Relaxed structures: I-4 ZnAl2Se4(100) on P63mc ZnO(11-20)

1 cell of ZnAl2Se4(100) on 2 of ZnO(11-20), with [010] along [1-100]; the film is strained by +1.0% and −4.1% in the plane and +2.0% along its normal. The learned potential PET-MAD placed the film on the substrate, for up to three pairs of terminations. DFT then relaxed up to 6 Å on each side of the interface, with the rest of the substrate held and the rest of the film rigid, and the same atoms of each slab alone.

The interface (14 Al, 56 O, 28 Se and 63 Zn atoms), relaxed in r2SCAN+rVV10:
161
Lattice="0 5.5981 0 -10.4037 0 0 0 0 57.6" pbc="T T F"
O -7.161 0.98 7.238
O -1.96 0.98 7.238
O -9.762 4.628 7.24
O -4.56 4.628 7.24
Zn -5.339 0.711 7.484
Zn -0.137 0.711 7.484
Zn -7.939 4.895 7.486
Zn -2.737 4.895 7.486
Zn -7.803 1.911 8.809
Zn -2.601 1.911 8.809
Zn -5.202 3.692 8.807
Zn 0 3.692 8.807
O -9.773 1.843 8.86
O -4.571 1.843 8.86
O -7.171 3.761 8.858
O -1.97 3.761 8.858
O -7.186 0.95 10.456
Zn -5.211 0.916 10.49
O -1.984 0.95 10.456
Zn -0.009 0.916 10.49
O -9.786 4.651 10.457
Zn -7.811 4.683 10.491
O -4.584 4.651 10.457
Zn -2.61 4.683 10.491
O -9.776 1.866 12.079
Zn -7.801 1.866 12.079
O -4.574 1.866 12.079
Zn -2.599 1.866 12.079
Zn -10.402 3.732 12.079
O -7.175 3.732 12.079
Zn -5.2 3.732 12.079
O -1.974 3.732 12.079
Zn -10.402 0.933 13.695
O -7.175 0.933 13.695
Zn -5.2 0.933 13.695
O -1.974 0.933 13.695
O -9.776 4.665 13.695
Zn -7.801 4.665 13.695
O -4.574 4.665 13.695
Zn -2.599 4.665 13.695
O -9.776 1.866 15.311
Zn -7.801 1.866 15.311
O -4.574 1.866 15.311
Zn -2.599 1.866 15.311
Zn -10.402 3.732 15.311
O -7.175 3.732 15.311
Zn -5.2 3.732 15.311
O -1.974 3.732 15.311
Zn -10.402 0.933 16.927
O -7.175 0.933 16.927
Zn -5.2 0.933 16.927
O -1.974 0.933 16.927
O -9.776 4.665 16.927
Zn -7.801 4.665 16.927
O -4.574 4.665 16.927
Zn -2.599 4.665 16.927
O -9.776 1.866 18.543
Zn -7.801 1.866 18.543
O -4.574 1.866 18.543
Zn -2.599 1.866 18.543
Zn -10.402 3.732 18.543
O -7.175 3.732 18.543
Zn -5.2 3.732 18.543
O -1.974 3.732 18.543
Zn -10.402 0.933 20.159
O -7.175 0.933 20.159
Zn -5.2 0.933 20.159
O -1.974 0.933 20.159
O -9.776 4.665 20.159
Zn -7.801 4.665 20.159
O -4.574 4.665 20.159
Zn -2.599 4.665 20.159
O -9.776 1.866 21.775
Zn -7.801 1.866 21.775
O -4.574 1.866 21.775
Zn -2.599 1.866 21.775
Zn -10.402 3.732 21.775
O -7.175 3.732 21.775
Zn -5.2 3.732 21.775
O -1.974 3.732 21.775
O -7.161 0.925 23.372
Zn -5.184 0.925 23.388
O -1.972 0.94 23.395
Zn -0.001 0.937 23.394
O -9.766 4.673 23.376
Zn -7.792 4.664 23.393
O -4.563 4.66 23.377
Zn -2.588 4.669 23.396
O -4.559 1.845 24.997
O -9.77 1.858 25.012
Zn -7.797 1.868 24.959
Zn -2.585 1.879 25.021
Zn -10.39 3.726 24.969
O -7.171 3.733 25.007
Zn -5.195 3.702 24.963
O -1.956 3.747 25.008
O -7.137 0.933 26.576
Zn -5.156 0.884 26.636
O -1.965 0.956 26.648
O -4.553 4.623 26.583
O -9.745 4.665 26.598
Zn -0.001 0.908 26.656
Zn -7.772 4.689 26.659
Zn -2.586 4.688 26.655
Zn -7.882 2.078 27.926
Zn -0.133 3.534 27.95
Zn -5.277 3.525 28
O -4.555 1.785 28.216
O -9.711 1.868 28.207
Zn -2.669 1.961 28.219
O -1.956 3.748 28.217
O -7.13 3.76 28.237
Se -1.345 0.91 30.204
Se -4.209 3.949 30.393
Al -2.877 5.447 31.587
Zn -0.772 2.323 31.958
Al -5.196 2.928 32.15
Se -7.027 4.034 33.117
Se -9.372 1.123 33.169
Se -4.168 1.155 33.229
Se -1.772 4.046 33.266
Al -8.194 2.58 34.628
Al -0.327 5.376 34.618
Zn -5.618 5.387 34.655
Se -1.733 1.205 35.951
Se -4.185 3.904 36.001
Se -6.977 1.176 36.119
Se -9.366 4.06 36.074
Al -5.565 2.587 37.441
Zn -0.358 2.58 37.45
Al -2.96 5.384 37.431
Se -9.373 1.103 38.836
Se -6.942 4.011 38.781
Se -4.186 1.245 38.86
Se -1.75 3.972 38.922
Al -8.161 2.585 40.257
Zn -5.56 5.379 40.276
Al -0.363 5.386 40.267
Se -1.741 1.212 41.608
Se -6.952 1.173 41.749
Se -4.171 3.902 41.663
Se -9.388 4.044 41.686
Al -5.565 2.587 43.094
Zn -0.358 2.58 43.103
Al -2.96 5.384 43.083
Se -6.942 4.011 44.434
Se -9.373 1.103 44.489
Se -4.186 1.245 44.512
Se -1.739 3.973 44.577
Al -8.169 2.593 45.903
Zn -5.569 5.357 45.912
Al -0.355 5.401 45.932
Se -1.779 1.117 47.318
Se -9.358 4.064 47.344
Se -6.973 1.153 47.405
Se -4.138 4.025 47.371
Al -5.121 2.202 48.419
Zn -0.787 2.939 48.506
Al -2.884 5.356 49.053
Se -4.348 1.157 50.277
Se -1.519 4.058 50.374

The strained slab of I-4 ZnAl2Se4(100) alone (14 Al, 28 Se and 7 Zn atoms), relaxed in r2SCAN+rVV10:
49
Lattice="0 5.5981 0 -10.4037 0 0 0 0 33.6" pbc="T T F"
Se -1.535 1.108 6.699
Se -4.359 4.008 6.8
Al -2.896 5.408 8.023
Zn -0.791 2.225 8.562
Al -5.126 2.964 8.66
Se -9.363 1.096 9.722
Se -4.149 1.136 9.709
Se -6.979 4.013 9.671
Se -1.781 4.046 9.751
Al -0.354 5.354 11.141
Al -8.171 2.564 11.162
Zn -5.585 5.405 11.174
Se -1.731 1.199 12.485
Se -4.178 3.905 12.534
Se -9.379 4.043 12.584
Se -6.958 1.161 12.655
Al -5.558 2.58 13.968
Zn -0.351 2.574 13.977
Al -2.953 5.378 13.958
Se -6.936 4.004 15.309
Se -9.366 1.096 15.364
Se -4.179 1.238 15.387
Se -1.743 3.966 15.45
Al -8.154 2.579 16.784
Zn -5.553 5.373 16.804
Al -0.356 5.379 16.795
Se -1.734 1.206 18.135
Se -4.164 3.895 18.19
Se -9.381 4.037 18.213
Se -6.945 1.166 18.276
Al -5.558 2.58 19.621
Zn -0.351 2.574 19.63
Al -2.953 5.378 19.611
Se -9.366 1.096 21.017
Se -4.179 1.238 21.04
Se -6.936 4.004 20.962
Se -1.732 3.967 21.104
Al -8.162 2.587 22.431
Zn -5.562 5.35 22.44
Al -0.348 5.394 22.459
Se -1.772 1.11 23.845
Se -6.966 1.146 23.933
Se -4.131 4.019 23.898
Se -9.351 4.057 23.872
Al -5.114 2.196 24.946
Zn -0.78 2.932 25.034
Al -2.877 5.349 25.58
Se -4.341 1.151 26.804
Se -1.512 4.051 26.901
